Relaxed surfaces of Hf2Pb3O10 (Pca21)

Miller indices refer to the conventional cell with roughly a = 5.9 Å, b = 24.9 Å, c = 5.4 Å. A slab's termination, or an adsorbate's site, needn't be the most stable one. Unless it was free, the lattice is the bulk crystal's, which may come from another functional.

A (100) slab (16 Hf, 80 O and 24 Pb atoms), relaxed in r2SCAN:
120
Lattice="5.358 0 0 0 24.972 0 0 0 25.6989" pbc="T T F"
O 2.854 7.36 7.438
O 5.193 9.869 7.423
O 2.856 12.536 7.402
O 5.173 15.026 7.409
O 2.811 17.644 7.416
O 5.304 4.775 7.608
O 5.093 20.139 7.669
O 2.815 22.604 7.737
O 5.199 -0.002 7.754
O 2.878 2.419 7.756
Pb 1.36 8.633 8.143
Pb 1.333 13.774 8.108
Pb 1.311 18.883 8.145
Hf 1.379 3.595 8.35
Hf 1.325 23.781 8.367
Pb 4.064 6.086 8.739
Pb 4.026 11.211 8.701
Pb 3.999 16.329 8.721
Hf 4.035 1.204 8.879
Hf 3.962 21.377 8.855
O 2.373 10.034 9.337
O 0.312 12.405 9.333
O 2.347 15.14 9.339
O 2.348 0.094 9.425
O 0.361 2.317 9.425
O 2.364 4.912 9.4
O 0.316 7.324 9.411
O 0.278 17.523 9.376
O 2.33 20.247 9.383
O 0.319 22.46 9.398
O 3.032 7.33 10.397
O 5.012 10.031 10.415
O 3.027 12.421 10.398
O 4.99 15.114 10.408
O 2.991 17.523 10.405
O 4.983 4.944 10.55
O 4.963 20.256 10.519
O 5 0.093 10.601
O 3.078 2.302 10.6
O 3.061 22.431 10.578
Hf 1.361 1.202 11.045
Pb 1.363 6.141 11.044
Pb 1.346 11.226 10.991
Pb 1.317 16.312 11.005
Hf 1.32 21.315 10.981
Pb 4.025 8.677 11.726
Pb 4.011 13.761 11.735
Hf 4.05 3.634 11.806
Pb 3.979 18.846 11.753
Hf 4.04 23.736 11.823
O 0.436 2.544 12.246
O 2.175 19.986 12.223
O 0.425 22.654 12.232
O 2.299 24.84 12.247
O 2.352 4.727 12.289
O 2.297 9.844 12.294
O 0.36 12.57 12.31
O 2.288 14.934 12.298
O 0.314 17.633 12.333
O 0.349 7.464 12.354
O 3.028 7.464 13.345
O 5.031 4.727 13.41
O 4.976 9.844 13.405
O 3.039 12.57 13.389
O 4.967 14.934 13.401
O 2.993 17.633 13.366
O 3.115 2.544 13.452
O 4.854 19.986 13.476
O 3.104 22.654 13.467
O 4.978 24.84 13.452
Hf 1.371 3.634 13.893
Pb 1.3 18.846 13.946
Hf 1.361 23.736 13.876
Pb 1.346 8.677 13.973
Pb 1.332 13.761 13.964
Hf 4.04 1.202 14.654
Pb 4.042 6.141 14.655
Pb 4.025 11.226 14.707
Pb 3.996 16.312 14.694
Hf 3.999 21.315 14.718
O 2.321 0.093 15.098
O 0.399 2.302 15.099
O 2.304 4.944 15.149
O 0.382 22.431 15.121
O 2.284 20.256 15.18
O 0.353 7.33 15.302
O 2.333 10.031 15.284
O 0.348 12.421 15.301
O 2.311 15.114 15.291
O 0.312 17.523 15.294
O 5.027 0.094 16.274
O 3.04 2.317 16.274
O 5.043 4.912 16.299
O 2.995 7.324 16.288
O 2.957 17.523 16.323
O 5.009 20.247 16.316
O 2.998 22.46 16.301
O 5.052 10.034 16.362
O 2.991 12.405 16.366
O 5.026 15.14 16.36
Hf 1.356 1.204 16.82
Hf 1.283 21.377 16.843
Pb 1.385 6.086 16.959
Pb 1.347 11.211 16.998
Pb 1.32 16.329 16.978
Hf 4.058 3.595 17.348
Hf 4.004 23.781 17.332
Pb 4.039 8.633 17.556
Pb 4.012 13.774 17.591
Pb 3.99 18.883 17.554
O 2.52 -0.002 17.945
O 0.199 2.419 17.943
O 2.414 20.139 18.03
O 0.136 22.604 17.962
O 2.625 4.775 18.09
O 0.175 7.36 18.261
O 2.514 9.869 18.276
O 0.177 12.536 18.297
O 2.494 15.026 18.29
O 0.132 17.644 18.283

A (110) slab (16 Hf, 80 O and 24 Pb atoms), relaxed in r2SCAN with the first 49 atoms held:
120
Lattice="5.358 0 0 0 25.6504 0 0 0 28.0623" pbc="T T F"
Pb 4.02 13.666 11.75
Hf 4.026 0.957 11.848
O 2.255 2.077 11.907
O 3.04 20.23 11.873
O 4.999 7.022 12.037
O 0.362 14.971 12.041
O 4.988 17.89 12.44
O 0.429 25.633 12.41
O 3.133 4.944 12.606
O 2.305 12.636 12.572
Hf 1.358 6.054 12.682
Pb 1.345 19.18 12.717
Pb 4.007 21.843 12.873
Pb 4.007 8.674 12.953
O 2.193 23.051 13.012
O 3.041 15.209 13.055
O 4.934 2.382 13.205
O 0.337 9.99 13.22
O 2.193 7.654 13.616
O 4.984 12.881 13.618
O 3.108 0.282 13.687
O 0.337 20.783 13.697
Hf 1.347 1.405 13.757
Pb 1.341 14.17 13.897
Pb 4.02 16.837 14.016
Hf 4.026 3.951 14.155
O 0.429 5.074 14.225
O 3.016 10.223 14.215
O 2.305 18.125 14.294
O 4.872 23.352 14.296
O 2.255 2.974 14.707
O 3.016 21.016 14.692
O 4.872 7.955 14.9
O 0.362 15.797 14.857
Pb 1.328 9.163 15.04
Pb 1.328 22.333 14.959
Pb 4.024 11.826 15.196
Hf 4.037 24.952 15.23
O 0.454 0.412 15.306
O 4.984 18.371 15.34
O 3.108 5.373 15.502
O 2.309 13.117 15.472
O 3.041 16.035 15.871
O 2.32 23.984 15.876
O 4.934 3.279 16.005
O 0.361 10.776 16.039
Hf 1.347 4.399 16.064
Pb 1.341 17.34 16.162
Pb 4.024 20.017 16.283
O 0.154 1.014 7.617
O 3.012 24.433 8.026
O 2.788 8.822 8.394
Hf 1.633 0.075 8.557
Hf 4.511 2.414 8.61
O 5.181 22.015 8.595
O 0.558 3.731 8.671
O 2.894 19.581 8.931
O 2.587 1.72 9.057
O 5.057 6.655 9.189
Pb 1.319 7.849 9.422
Pb 1.42 20.957 9.382
Hf 4.097 23.497 9.436
O 5.233 17.102 9.538
Pb 3.729 10.351 9.63
O 3.331 4.077 9.721
O 2.201 11.688 9.717
O 0.41 24.684 9.704
O 0.191 9.509 10.183
O 2.957 14.772 10.153
O 2.408 22.611 10.229
Hf 1.582 3.257 10.313
O 5.194 1.828 10.358
Pb 1.365 16.028 10.514
Pb 4.044 18.635 10.528
Hf 4.16 5.643 10.672
O 4.877 12.04 10.729
O 2.37 6.699 10.848
O 3.037 25.106 10.77
O 0.321 19.974 10.874
O 4.995 22.915 11.346
O 0.501 4.649 11.354
O 2.827 9.526 11.395
O 2.362 17.66 11.405
Hf 1.355 24.057 11.508
Pb 1.244 11.079 11.583
O 3.048 0.719 16.509
Hf 4.138 6.817 16.532
O 4.935 13.374 16.496
O 2.474 8.218 16.567
O 0.334 21.351 16.57
O 5.028 24.225 16.988
O 0.551 5.97 17.078
O 3.019 11.143 17.121
O 2.363 18.912 17.246
Hf 1.286 25.455 17.244
Hf 3.959 2.23 17.325
Pb 1.231 12.332 17.394
O 2.36 3.377 17.505
Pb 3.819 14.896 17.51
O 0.034 16.481 17.63
O 2.954 21.571 17.581
O 5.137 8.327 17.8
O 0.122 1.176 18.126
O 3.142 6.308 18.186
Hf 1.668 7.556 18.233
O 4.979 19.324 18.163
O 2.041 14.05 18.316
Pb 4.114 10.024 18.528
Pb 1.238 20.67 18.495
Pb 3.942 23.205 18.476
O 2.391 24.531 18.699
O 0.264 11.309 19.019
O 2.725 16.524 19.019
O 2.527 8.995 19.335
O 4.765 14.357 19.388
Pb 0.838 15.803 19.478
Pb 3.695 18.344 19.522
O 0.084 22.216 19.484
O 2.333 19.784 20.094
O 5.249 17.422 20.549

A (150) slab (24 Hf, 120 O and 36 Pb atoms), relaxed in r2SCAN with the first 60 atoms held:
180
Lattice="5.358 0 0 0 38.4997 0 0 0 25.4688" pbc="T T F"
O 2.193 4.111 11.301
O 0.361 0.377 11.385
O 0.454 7.896 11.364
O 2.255 11.683 11.441
O 0.429 15.47 11.531
O 0.362 31.067 11.507
O 2.305 34.943 11.452
O 0.337 23.294 11.609
O 2.309 27.148 11.569
O 2.32 19.306 11.65
Pb 4.007 3.056 11.905
Pb 4.024 37.646 11.933
Hf 4.037 6.957 11.96
Pb 4.02 29.844 12.047
Pb 4.02 33.74 11.992
O 3.04 1.164 12.056
Hf 4.026 10.746 12.057
Hf 4.026 14.525 12.14
Pb 4.024 25.944 12.111
O 4.984 35.761 12.149
O 4.872 5.115 12.157
O 3.133 8.914 12.231
Hf 4.037 18.289 12.216
Pb 4.007 22.076 12.174
O 3.041 31.861 12.183
O 4.934 12.698 12.306
O 3.016 24.072 12.271
O 4.988 27.961 12.262
O 3.108 16.468 12.382
O 4.999 20.203 12.414
O 2.32 6.56 13.054
O 0.429 10.294 13.087
O 0.337 2.69 13.197
O 2.255 14.065 13.163
O 0.454 17.849 13.238
O 2.309 37.302 13.207
Pb 1.328 4.687 13.295
Hf 1.358 8.474 13.253
Hf 1.347 12.238 13.328
O 2.193 21.648 13.312
O 2.305 29.502 13.32
O 0.362 33.402 13.286
Pb 1.345 0.818 13.358
Hf 1.347 16.017 13.412
O 0.361 25.599 13.413
Pb 1.341 35.419 13.422
Hf 1.358 19.806 13.508
Pb 1.345 27.617 13.536
Pb 1.341 31.522 13.477
Pb 1.328 23.707 13.564
O 4.999 7.456 13.818
O 3.016 3.468 13.86
O 3.108 11.292 13.938
O 4.988 38.115 13.9
O 4.934 15.08 14.028
O 4.984 30.319 14.017
O 3.041 34.195 13.962
O 3.133 18.867 14.105
O 3.04 26.386 14.083
O 4.872 22.652 14.168
O 2.353 38.269 7.529
O 0.376 34.316 7.593
O 0.336 3.601 7.654
O 2.412 7.386 7.737
O 0.357 26.521 7.711
O 2.318 30.412 7.656
O 0.276 11.158 7.825
O 0.298 18.766 7.793
O 2.317 22.627 7.781
O 2.385 14.87 7.912
O 3.059 35.212 8.206
Pb 3.932 37.183 8.228
O 4.939 0.723 8.278
Hf 4.173 2.598 8.318
O 3.129 4.504 8.314
O 3.037 27.386 8.301
Pb 3.923 29.336 8.333
O 4.995 31.29 8.26
Pb 4.125 33.251 8.274
Hf 3.924 6.387 8.414
O 4.963 8.278 8.387
O 2.979 19.615 8.373
O 4.998 23.484 8.366
Pb 4.116 25.436 8.388
Hf 4.13 10.148 8.499
O 3.079 12.021 8.461
O 4.981 15.722 8.483
Pb 4.071 17.686 8.491
Pb 3.917 21.54 8.456
Hf 3.906 13.896 8.576
O 2.331 2.183 9.223
Hf 1.369 4.089 9.329
O 0.446 5.922 9.268
O 0.33 36.767 9.283
Pb 1.359 0.294 9.446
Hf 1.347 7.845 9.413
O 2.251 9.683 9.364
O 2.382 32.836 9.38
Hf 1.347 11.603 9.5
O 0.431 13.442 9.472
O 2.27 17.189 9.473
O 2.374 25.033 9.502
O 0.3 28.932 9.458
Pb 1.356 34.862 9.494
Hf 1.328 15.339 9.58
O 0.289 21.132 9.589
Pb 1.347 27.049 9.615
Pb 1.338 30.951 9.559
Pb 1.319 19.241 9.701
Pb 1.334 23.148 9.68
O 5.034 2.99 10.049
O 2.952 37.476 10.128
O 3.097 6.793 10.156
O 4.949 10.563 10.244
O 2.96 29.677 10.241
O 5.08 33.604 10.181
O 3.1 14.337 10.327
O 5.067 25.799 10.297
O 4.937 18.142 10.419
O 2.957 21.872 10.366
O 0.278 4.891 15.102
O 2.258 8.621 15.05
O 0.421 12.426 15.142
O 2.388 0.964 15.172
O 2.27 16.199 15.225
O 0.281 35.586 15.228
O 0.418 19.97 15.312
O 0.273 27.786 15.341
O 2.401 31.659 15.288
O 2.355 23.772 15.419
Pb 4.013 3.615 15.789
Pb 3.998 7.522 15.768
O 2.968 5.631 15.88
Hf 4.007 11.424 15.888
Pb 4.017 34.312 15.91
Pb 4.026 38.214 15.854
O 5.053 1.729 15.967
O 4.949 9.574 15.996
O 3.11 13.321 15.997
Hf 4.026 15.159 15.969
Pb 4.038 26.469 16.023
Pb 4.035 30.401 15.975
O 2.979 36.331 16.011
O 4.93 17.079 16.105
Hf 4.026 18.917 16.056
Hf 4.048 22.674 16.14
O 5.061 32.426 16.089
O 3.125 20.841 16.201
O 5.01 24.58 16.246
O 3.009 28.496 16.186
Hf 1.227 12.866 16.893
Pb 1.238 5.222 17.013
Pb 1.392 9.076 16.978
O 2.302 11.041 16.986
O 0.4 14.742 17.008
Hf 1.451 16.614 16.97
Pb 1.437 1.327 17.081
O 2.319 3.278 17.103
O 0.3 7.148 17.096
O 2.284 18.485 17.081
Hf 1.245 20.376 17.054
Pb 1.244 35.927 17.135
O 0.45 22.258 17.154
Hf 1.494 24.164 17.15
O 2.26 26.04 17.191
Pb 1.253 28.079 17.241
Pb 1.446 32.012 17.195
O 2.316 33.973 17.208
O 0.358 37.877 17.168
O 0.38 30.051 17.263
O 5.064 11.893 17.556
O 2.955 15.604 17.644
O 4.996 4.135 17.688
O 2.977 7.997 17.676
O 5.091 19.377 17.732
O 3.036 0.242 17.757
O 3.015 23.162 17.815
O 4.997 34.851 17.813
O 5.032 26.993 17.94
O 3.055 30.947 17.876

A (130) slab (24 Hf, 120 O and 36 Pb atoms), relaxed in r2SCAN:
180
Lattice="5.358 0 0 0 30.5402 0 0 0 28.9519" pbc="T T F"
O 4.974 25.658 7.147
O 0.244 22.96 7.467
O 1.838 7.511 7.634
O 2.807 10.174 7.578
O 5.132 19.731 7.826
O 0.091 29.054 7.819
O 2.4 13.031 7.862
Pb 4.087 27.334 7.868
O 3.358 4.481 7.966
Hf 3.797 11.693 8.213
O 2.891 29.06 8.31
Hf 1.994 5.777 8.426
Pb 1.058 21.315 8.396
Pb 1.091 24.651 8.443
O 2.172 26.471 8.543
Hf 1.371 9.199 8.597
O 4.928 13.596 8.587
O 0.372 11.087 8.722
O 3.005 1.773 8.791
O 0.036 16.839 8.816
O 2.596 23.063 8.848
Pb 4.331 0.155 8.879
O 4.927 8.306 9.035
Pb 3.929 15.365 9.11
O 0.108 2.115 9.299
O 2.795 17.263 9.334
O 0.433 5.021 9.389
Hf 1.254 12.859 9.487
Pb 4.192 18.869 9.488
O 2.456 20.26 9.544
Hf 4.174 3.638 9.562
Pb 1.359 28.342 9.596
O 4.97 27.077 9.826
O 2.099 14.703 9.982
O 3.039 11.724 10.057
O 2.841 6.119 10.211
O 0.55 30.175 10.244
O 5.216 21.189 10.254
O 2.23 8.895 10.377
O 0.211 24.256 10.356
Pb 3.902 22.902 10.544
Pb 1.67 1.517 10.623
Hf 4.054 7.847 10.673
Pb 1.239 16.604 10.691
O 3.232 0.05 10.833
O 2.454 3.517 10.755
O 0.317 18.504 11.035
O 4.817 15.378 11.088
O 2.955 24.809 11.233
Hf 1.277 5.203 11.44
O 0.383 12.462 11.422
O 2.327 27.798 11.385
O 4.89 9.593 11.542
O 4.968 4.057 11.595
O 0.381 7.032 11.617
Pb 1.439 20.274 11.631
O 3.121 18.979 11.744
Pb 4.067 26.573 11.701
O 2.304 22.197 11.798
Hf 4.003 11.405 11.855
Hf 1.339 8.87 12.345
O 0.454 1.311 12.42
Pb 1.305 24.081 12.412
O 5.006 28.487 12.406
O 3.071 13.224 12.545
O 2.27 16.18 12.534
O 4.92 22.864 12.629
O 3.051 7.763 12.689
O 2.207 10.682 12.684
Pb 4.179 30.422 12.691
O 0.402 25.946 12.83
Hf 3.974 15.021 12.882
O 3.083 1.819 13.158
O 2.177 4.843 13.204
Hf 1.288 12.525 13.36
O 0.334 20.068 13.448
Pb 1.427 27.91 13.436
Pb 4.021 3.691 13.493
O 4.976 16.835 13.497
Pb 4.003 18.703 13.645
O 0.415 14.349 13.727
O 3.074 26.559 13.677
O 2.339 29.809 13.705
O 4.887 11.462 13.778
O 0.407 8.492 14.133
O 4.872 5.602 14.213
O 3.001 20.597 14.212
O 2.34 23.695 14.26
Pb 1.412 1.197 14.422
Hf 3.994 7.44 14.469
Hf 1.315 16.176 14.483
Pb 4.091 22.419 14.53
O 0.322 3.02 14.74
O 2.193 18.014 14.739
O 5.019 30.462 14.691
O 3.086 15.125 14.819
O 3.094 9.267 15.225
O 2.208 12.155 15.174
O 5.018 24.348 15.247
Pb 1.324 4.913 15.307
O 0.395 27.598 15.275
O 3.013 3.548 15.504
O 2.297 6.781 15.454
Pb 1.342 19.926 15.459
Pb 4.106 26.246 15.516
Hf 3.967 11.091 15.592
O 4.856 18.773 15.748
O 0.404 21.798 15.794
Hf 1.295 8.595 16.07
O 3.081 28.211 16.122
O 2.241 0.752 16.323
O 4.886 12.934 16.268
O 0.372 15.853 16.262
Pb 1.5 23.734 16.261
O 4.949 7.437 16.418
O 0.392 10.392 16.407
O 3.133 22.305 16.532
O 2.327 25.67 16.546
Pb 3.984 30.076 16.54
Hf 4.018 14.746 16.607
Hf 1.324 12.211 17.097
O 4.983 1.419 17.154
O 0.442 4.637 17.207
Pb 4.118 3.342 17.321
O 3.06 16.584 17.334
Pb 1.388 27.584 17.251
O 2.211 14.023 17.41
O 2.289 19.559 17.357
O 3.062 11.154 17.53
Hf 3.956 18.414 17.512
O 5.006 26.358 17.567
O 0.276 29.348 17.719
O 2.996 5.112 17.917
O 2.138 8.238 17.863
O 0.553 23.566 18.119
O 5.133 20.099 18.197
Pb 3.918 7.013 18.261
Hf 1.375 15.77 18.279
Pb 4.349 22.099 18.328
Pb 1.223 0.714 18.408
O 4.909 14.721 18.575
O 2.89 29.901 18.596
O 2.537 2.428 18.698
O 0.162 17.498 18.741
O 3.229 23.982 18.708
O 0.36 11.893 18.895
O 4.778 8.913 18.97
O 2.291 27.08 19.126
O 5.135 3.356 19.408
Hf 1.495 19.978 19.39
Pb 4.038 25.815 19.356
Pb 1.513 4.748 19.464
Hf 3.933 10.758 19.464
O 0.116 6.353 19.618
O 3.112 18.595 19.563
O 2.787 21.501 19.653
Pb 1.25 8.252 19.842
O 2.248 15.311 19.917
O 5.275 0.553 20.103
O 2.715 6.778 20.136
Pb 1.652 23.462 20.073
O 3.051 12.53 20.23
O 0.326 21.844 20.161
O 2.249 10.02 20.365
Hf 4.05 14.418 20.355
O 4.851 27.686 20.409
Hf 4.673 17.839 20.526
Pb 3.77 29.505 20.509
Pb 3.737 2.301 20.556
O 0.212 25.096 20.642
Hf 1.118 11.923 20.739
O 0.679 19.135 20.986
O 2.453 3.886 21.126
O 5.079 10.585 21.09
O 2.77 25.102 21.133
Pb 1.408 26.823 21.084
O 4.517 16.106 21.318
O 0.128 13.443 21.374
O 2.923 0.656 21.484
O 2.295 28.498 21.804

A (120) slab (16 Hf, 80 O and 24 Pb atoms), relaxed in r2SCAN with the first 54 atoms held:
120
Lattice="5.358 0 0 0 27.5859 0 0 0 28.2247" pbc="T T F"
O 3.133 3.61 11.807
Pb 4.007 13.129 11.891
O 0.337 14.472 11.88
O 2.255 6.458 12.232
Hf 1.358 10.51 12.168
O 4.984 23.11 12.22
O 3.133 9.408 12.323
O 0.362 20.492 12.28
Hf 4.026 5.351 12.406
Hf 1.358 2.787 12.556
O 4.999 1.627 12.65
O 2.193 12.268 12.75
O 3.016 14.906 12.805
Pb 4.024 24.916 12.803
O 0.361 26.263 12.813
O 0.429 4.513 13.157
O 3.041 20.935 13.224
Pb 1.341 22.272 13.238
O 4.934 7.025 13.439
Pb 4.024 16.677 13.433
O 2.309 17.997 13.437
O 3.04 26.702 13.749
Pb 1.328 14.039 13.831
O 2.309 24.076 13.821
O 0.429 9.87 13.88
O 4.872 12.829 13.944
Hf 4.026 8.757 14.044
Hf 1.347 6.184 14.181
O 2.193 2.112 14.28
O 3.108 5.071 14.344
Pb 4.007 0.901 14.394
O 4.988 18.451 14.404
O 0.361 15.824 14.476
O 2.255 7.915 14.785
O 4.988 24.529 14.788
Pb 1.345 25.849 14.792
Pb 4.02 20.254 14.986
O 0.362 21.591 15.001
O 3.108 10.427 15.067
O 0.337 0.034 15.42
O 3.04 16.264 15.411
Pb 1.345 17.611 15.422
O 4.872 2.672 15.474
O 2.32 13.313 15.575
Hf 4.037 12.153 15.669
Hf 1.347 9.59 15.819
O 0.454 5.532 15.902
O 3.041 22.034 15.944
O 4.934 8.482 15.992
O 2.305 19.416 16.004
Hf 4.037 4.43 16.057
O 3.016 0.468 16.345
Pb 1.328 1.812 16.333
O 0.454 11.33 16.417
O 2.775 12.332 7.401
O 2.185 15.432 8.085
O 0.08 4.581 8.168
Pb 3.706 14.085 8.283
O 5.055 10.361 8.625
Pb 1.308 11.591 8.62
O 0.539 7.421 8.727
Hf 4.467 6.146 8.93
O 0.187 13.376 8.97
O 4.829 15.935 9.036
O 3.005 2.49 9.116
Hf 1.563 3.822 9.249
O 2.545 5.498 9.532
O 3.307 7.967 9.676
O 0.363 19.01 9.659
Pb 4.094 17.768 9.833
Pb 1.225 15.183 10.032
O 5.191 0.244 10.135
O 2.38 10.766 10.243
O 2.813 13.637 10.183
Hf 4.157 9.696 10.29
Hf 1.557 7.274 10.439
O 3.057 19.553 10.574
Hf 4.085 1.843 10.698
O 0.433 3.073 10.666
O 5.17 5.905 10.747
O 2.337 16.918 10.665
O 2.974 25.601 10.993
Pb 1.408 26.919 11.112
O 0.493 8.867 11.163
O 2.31 22.54 11.215
O 5.057 11.384 11.282
Pb 3.972 21.347 11.358
O 2.392 1.129 11.614
Pb 1.346 18.713 11.61
O 5.06 17.278 11.71
O 2.37 25.245 16.518
Pb 4.018 23.823 16.63
O 5.076 13.784 16.697
Pb 1.292 21.192 16.869
O 2.337 3.586 16.978
O 3.027 6.088 17.001
O 4.991 19.994 17.011
Pb 4.12 15.607 17.108
O 0.292 16.964 17.23
Hf 1.581 13.036 17.359
Hf 3.927 7.746 17.485
O 2.326 8.889 17.456
O 3.092 11.872 17.485
O 0.376 22.991 17.644
O 4.978 25.616 17.612
O 4.989 4.142 17.946
Hf 1.241 5.401 17.92
O 0.095 1.293 18.016
O 2.49 14.726 18.032
Pb 3.869 27.373 18.219
Pb 1.407 24.794 18.401
O 0.085 6.908 18.509
O 3.016 23.528 18.579
O 2.091 26.663 19.171
O 2.795 1.652 19.329
Pb 3.811 3.51 19.586
O 2.316 4.886 19.574
Pb 0.934 0.983 19.949
O 4.814 27.188 20.188
O 5.343 2.78 20.742

A (010) slab (24 Hf, 120 O and 36 Pb atoms), relaxed in r2SCAN with the first 120 atoms held:
180
Lattice="7.9406 0 0 -2.9055 11.8632 0 0 0 39.972" pbc="T T F"
O 5.852 1.104 12.394
O 3.057 2.179 12.394
O 2.236 5.059 12.394
O -0.558 6.134 12.394
O -1.379 9.013 12.394
O 3.767 10.088 12.394
O 0.887 0.23 12.638
O 0.047 3.092 12.638
O 5.212 4.184 12.638
O 4.372 7.046 12.638
O 1.597 8.138 12.638
O 0.757 11 12.638
Hf 2.713 0.656 13.715
Hf 7.399 1.311 13.715
Hf -0.902 4.611 13.715
Hf 3.784 5.265 13.715
Hf 3.423 8.565 13.715
Hf 0.169 9.219 13.715
O 1.287 1.751 14.791
O 6.436 2.829 14.791
O 5.613 5.706 14.791
O 2.821 6.783 14.791
O 1.997 9.66 14.791
O -0.794 10.738 14.791
O 4.274 0.852 15.025
O 3.45 3.728 15.025
O 0.658 4.806 15.025
O -0.165 7.683 15.025
O 4.984 8.76 15.025
O 4.16 11.637 15.025
Hf 4.876 2.633 16.102
Hf 1.621 3.288 16.102
Hf 1.261 6.588 16.102
Hf 5.947 7.242 16.102
Hf -2.355 10.542 16.102
Hf 2.331 11.197 16.102
O 5.825 1.114 17.179
O 3.049 2.207 17.179
O 2.21 5.069 17.179
O -0.566 6.161 17.179
O -1.406 9.023 17.179
O 3.759 10.116 17.179
O 0.894 0.202 17.423
O 0.074 3.082 17.423
O 5.22 4.156 17.423
O 4.399 7.036 17.423
O 1.604 8.111 17.423
O 0.784 10.99 17.423
Hf 2.733 0.659 18.486
Hf 7.395 1.291 18.486
Hf -0.882 4.613 18.486
Hf 3.78 5.245 18.486
Hf 3.443 8.567 18.486
Hf 0.165 9.2 18.486
O 1.273 1.651 19.576
O 6.537 2.834 19.576
O 5.599 5.606 19.576
O 2.922 6.788 19.576
O 1.983 9.56 19.576
O -0.694 10.742 19.576
O 4.237 0.902 19.83
O 3.403 3.77 19.83
O 0.622 4.857 19.83
O -0.213 7.724 19.83
O 4.947 8.811 19.83
O 4.113 11.678 19.83
Pb 4.931 2.709 20.974
Pb 1.542 3.24 20.974
Pb 1.315 6.663 20.974
Pb 5.867 7.194 20.974
Pb -2.3 10.618 20.974
Pb 2.251 11.149 20.974
O 5.656 1.085 22.195
O 3.094 2.373 22.195
O 2.041 5.039 22.195
O -0.521 6.327 22.195
O -1.575 8.994 22.195
O 3.804 10.281 22.195
O 0.944 0.373 22.317
O -0.101 3.048 22.317
O 5.269 4.328 22.317
O 4.224 7.002 22.317
O 1.654 8.282 22.317
O 0.609 10.957 22.317
Pb 2.799 0.738 23.532
Pb 7.311 1.232 23.532
Pb -0.816 4.692 23.532
Pb 3.695 5.187 23.532
Pb 3.509 8.646 23.532
Pb 0.08 9.141 23.532
O 1.226 1.622 24.724
O 6.57 2.879 24.724
O 5.551 5.577 24.724
O 2.955 6.833 24.724
O 1.936 9.531 24.724
O -0.66 10.787 24.724
O 4.403 0.902 24.919
O 3.388 3.604 24.919
O 0.788 4.856 24.919
O -0.227 7.558 24.919
O 5.113 8.811 24.919
O 4.098 11.513 24.919
Pb 4.963 2.72 26.11
Pb 1.527 3.209 26.11
Pb 1.347 6.674 26.11
Pb 5.853 7.164 26.11
Pb -2.268 10.629 26.11
Pb 2.237 11.118 26.11
O 5.681 1.073 27.314
O 3.104 2.347 27.314
O 2.065 5.027 27.314
O -0.512 6.301 27.314
O -1.55 8.982 27.314
O 3.814 10.256 27.314
O 0.941 0.37 27.475
O -0.097 3.05 27.475
O 5.266 4.324 27.475
O 4.228 7.004 27.475
O 1.651 8.278 27.475
O 0.613 10.959 27.475
O 5.533 1.662 7.361
O 0.914 0.409 7.604
O 4.979 3.898 7.576
O 0.083 3.361 7.696
O 4.219 6.793 7.666
O 1.67 8.185 7.701
O 0.667 10.98 7.711
O 4.643 2.487 7.894
Pb 7.389 1.399 8.664
Pb 2.621 0.566 8.847
Pb -0.857 4.597 8.935
Pb 3.792 5.214 8.92
Pb 3.41 8.381 8.857
Pb 0.322 9.264 8.882
O 1.291 1.801 10.012
O 6.413 2.859 10.046
O 5.673 5.746 9.956
O 2.839 6.738 10.124
O 5.067 8.742 10.148
O 2.088 9.652 10.065
O -0.839 10.675 10.053
O 4.313 0.848 10.238
O 3.442 3.638 10.213
O -0.163 7.59 10.188
O 4.15 11.594 10.208
O 0.804 4.823 10.255
Hf 4.888 2.597 11.339
Hf 1.61 3.266 11.348
Hf -2.418 10.592 11.305
Hf 2.338 11.218 11.31
Hf 1.258 6.578 11.369
Hf 5.971 7.297 11.357
Pb 7.348 1.305 28.638
Pb 3.473 8.623 28.636
Pb 2.778 0.768 28.727
Pb -0.825 4.688 28.675
Pb 3.654 5.168 28.698
Pb 0.076 9.164 28.662
O 2.914 6.85 29.836
O 1.199 1.534 29.916
O 6.57 2.892 29.862
O 1.919 9.494 29.943
O 4.084 11.463 29.851
O 3.422 3.518 30.019
O 0.799 4.765 30.013
O -0.154 7.545 30.009
O -0.662 10.76 29.964
O 5.529 5.489 30.124
O 5.048 8.718 30.058
O 4.167 1.027 30.472
Pb 2.303 11.239 31.034
Pb 1.301 6.476 31.23
Pb -2.44 10.517 31.178
Pb 6.079 7.296 31.307
Pb 1.627 3.235 31.386
Pb 5.144 3.495 31.405
O 2.505 5.214 32.287
O -0.498 6.215 32.421
O -1.626 9.101 32.455
O 3.709 10.785 32.452
